Relaxed crystal structures

Cs4Hf3Se14 (C2/c), relaxed in r2SCAN+rVV10:
{"group": "C2/c", "cell": {"a": 22.538, "b": 8.849, "c": 14.327, "beta": 111.33}, "sites": [["Cs", "8f", 0.0614, 0.2487, 0.1535], ["Cs", "8f", 0.2035, 0.3223, 0.6093], ["Hf", "4e", 0, 0.7418, 0.25], ["Hf", "8f", 0.1678, 0.2531, 0.9143], ["Se", "8f", 0.0403, 0.338, 0.6012], ["Se", "8f", 0.0635, 0.0921, 0.9217], ["Se", "8f", 0.0805, 0.4819, 0.8692], ["Se", "8f", 0.1018, 0.1458, 0.7176], ["Se", "8f", 0.1472, 0.0497, 0.3957], ["Se", "8f", 0.176, 0.4834, 0.336], ["Se", "8f", 0.2182, 0.7179, 0.604]]}

HfSe2S (Pnma), relaxed in r2SCAN+rVV10:
{"group": "Pnma", "cell": {"a": 18.496, "b": 3.671, "c": 5.256}, "sites": [["Hf", "4c", 0.1768, 0.75, 0.6315], ["S", "4c", 0.2255, 0.75, 0.1312], ["Se", "4c", 0.0887, 0.25, 0.4046], ["Se", "4c", 0.086, 0.25, 0.8515]]}
